Relaxed point defects in ZnWN2 (P63/mmc)

Each is one defect in a periodic cell, named by the atoms that it adds and removes. Nearby atoms may have rearranged, and its site needn't be the most stable one. Unless it was free, the lattice is the bulk crystal's, which may come from another functional.

One interstitial H atom (HN48W24Zn24, charge +1), loosely relaxed in r2SCAN:
97
Lattice="8.7109 5.0293 0 0 10.0585 0 0 0 10.7675" pbc="T T T"
Zn 2.958 5.077 0.016
Zn 5.834 5.056 0.012
Zn 1.467 7.48 0.011
Zn 4.296 7.577 0.017
Zn 8.709 10.036 0.016
Zn 2.865 10.088 0.012
Zn 5.749 10.1 0.017
Zn 7.239 12.5 0.012
Zn 4.412 12.604 0.015
H 0.009 1.651 0.487
N 2.89 1.678 1.41
N 1.449 4.178 1.411
N 4.354 4.19 1.403
N 7.269 4.2 1.411
N 0 6.709 1.403
N 2.905 6.705 1.406
N 5.823 6.708 1.411
N 1.444 9.229 1.41
N 4.359 9.218 1.405
N 7.264 9.207 1.411
N 5.807 11.735 1.406
N 0.003 1.672 1.51
W -0.001 3.373 2.728
W 2.908 3.351 2.712
W 1.456 5.865 2.704
W 4.358 5.868 2.706
W 7.242 5.855 2.732
W 0.002 8.382 2.714
W 2.904 8.379 2.705
W 5.809 8.382 2.714
W 1.472 10.883 2.729
W 4.359 10.898 2.704
W 7.257 10.891 2.704
W 5.809 13.411 2.705
N 0.003 1.675 4.02
N 1.459 4.198 4.012
N 4.361 4.191 4.003
N 0.002 6.7 4
N 2.907 6.703 3.999
N 5.799 6.704 4.013
N 1.461 9.208 4.014
N 4.354 9.221 4.003
N 7.257 9.228 4.014
N 2.917 11.733 4.013
N 5.811 11.734 3.998
N 7.256 14.238 4.013
Zn 1.454 2.511 5.41
Zn 0.004 5.026 5.405
Zn 2.91 5.025 5.399
Zn 5.81 5.025 5.406
Zn 1.455 7.538 5.399
Zn 4.358 7.541 5.4
Zn 7.264 7.539 5.411
Zn 0.003 10.056 5.41
Zn 2.908 10.055 5.405
Zn 5.81 10.055 5.4
Zn 4.362 12.57 5.399
Zn 7.264 12.566 5.398
N 0.002 3.343 6.801
N 2.907 3.348 6.786
N 1.456 5.856 6.785
N 4.361 5.863 6.787
N 7.266 5.864 6.8
N 0.002 8.374 6.785
N 2.903 8.377 6.784
N 5.81 8.376 6.787
N 1.449 10.893 6.799
N 4.354 10.893 6.785
N 7.262 10.886 6.786
N 5.814 13.406 6.785
W 0.004 1.671 8.107
W 1.457 4.185 8.085
W 4.369 4.187 8.08
W 0.006 6.688 8.079
W 2.909 6.699 8.082
W 5.809 6.699 8.086
W 1.457 9.209 8.083
W 4.353 9.217 8.08
W 7.262 9.215 8.086
W 2.909 11.729 8.084
W 5.81 11.727 8.082
W 7.262 14.24 8.084
N 1.444 0.835 9.409
N 0.005 3.331 9.415
N 2.941 3.36 9.365
N 1.461 5.851 9.385
N 4.365 5.865 9.385
N 7.278 5.866 9.412
N 0.006 8.337 9.362
N 2.901 8.375 9.385
N 5.781 8.392 9.367
N 4.355 10.894 9.384
N 7.261 10.881 9.385
N 5.822 13.403 9.385
Zn 1.651 2.65 10.714
Zn 7.063 7.671 10.72
Zn 8.699 14.825 10.718

One interstitial H atom (HN48W24Zn24, charge -1), loosely relaxed in r2SCAN:
97
Lattice="8.7109 5.0293 0 0 10.0585 0 0 0 10.7675" pbc="T T T"
Zn 1.455 2.528 0.019
Zn 2.921 10.05 0.018
Zn 8.701 15.079 0.018
N 8.689 6.719 1.344
N 1.458 4.2 1.37
N 4.371 4.196 1.377
N 0.003 6.69 1.375
N 2.906 6.686 1.374
N 5.793 6.713 1.37
N 1.456 9.194 1.352
N 4.367 9.216 1.369
N 7.246 9.231 1.37
N 2.928 11.745 1.356
N 5.824 11.744 1.375
N 7.253 14.241 1.37
W 1.449 0.838 2.638
W 7.252 5.873 2.649
W 8.703 8.388 2.648
W 2.914 3.35 2.659
W 1.454 5.862 2.681
W 4.359 5.866 2.68
W 0.007 8.374 2.657
W 2.908 8.37 2.654
W 5.806 8.383 2.68
W 4.366 10.901 2.657
W 7.261 10.896 2.68
W 5.812 13.411 2.681
N 8.67 6.732 3.88
N 1.463 9.181 3.898
N 2.936 11.743 3.906
N 1.455 4.171 3.976
N 4.355 4.183 3.98
N 0.007 6.711 3.979
N 2.905 6.709 3.979
N 5.818 6.702 3.977
N 4.343 9.228 3.977
N 7.267 9.215 3.976
N 5.805 11.732 3.98
N 7.276 14.256 3.973
H 1.37 0.851 5.286
Zn 1.446 2.555 5.371
Zn 0.002 5.037 5.364
Zn 2.902 5.037 5.367
Zn 5.794 5.022 5.366
Zn 8.649 4.994 5.369
Zn 4.363 7.545 5.364
Zn 7.303 7.516 5.368
Zn 1.454 7.589 5.372
Zn 5.809 10.049 5.366
Zn 2.909 10.051 5.37
Zn 4.315 12.547 5.374
Zn 7.248 12.563 5.368
N 4.358 5.871 6.743
N 7.26 10.894 6.743
N 0.02 3.319 6.78
N 2.891 3.322 6.78
N 5.815 3.359 6.757
N 1.451 5.859 6.756
N 7.298 5.87 6.78
N 0.022 8.41 6.781
N 2.886 8.412 6.781
N 5.803 8.385 6.754
N 4.323 10.9 6.782
N 1.473 10.892 7.102
W 1.455 4.188 8.075
W 4.362 4.194 8.059
W 0.004 6.702 8.059
W 2.903 6.701 8.058
W 5.813 6.71 8.058
W 4.359 9.22 8.075
W 7.26 9.215 8.057
W 5.815 11.739 8.058
W 7.264 14.25 8.075
W 0.015 1.67 8.156
W 1.458 9.228 8.159
W 2.904 11.731 8.162
N 2.92 3.388 9.392
N 1.454 5.87 9.356
N 4.359 5.868 9.351
N 7.229 5.859 9.389
N 2.932 8.352 9.392
N 5.814 8.379 9.358
N 8.704 8.414 9.389
N 4.398 10.889 9.393
N 7.262 10.895 9.351
N 5.808 13.41 9.357
N 8.691 13.383 9.391
N 1.458 10.895 9.528
Zn 7.252 7.549 10.749
Zn 0 5.036 10.751
Zn 2.91 5.036 10.751
Zn 5.803 5.028 10.751
Zn 1.455 7.532 10.751
Zn 4.364 7.537 10.751
Zn 5.817 10.057 10.751
Zn 4.369 12.579 10.754
Zn 7.257 12.566 10.751
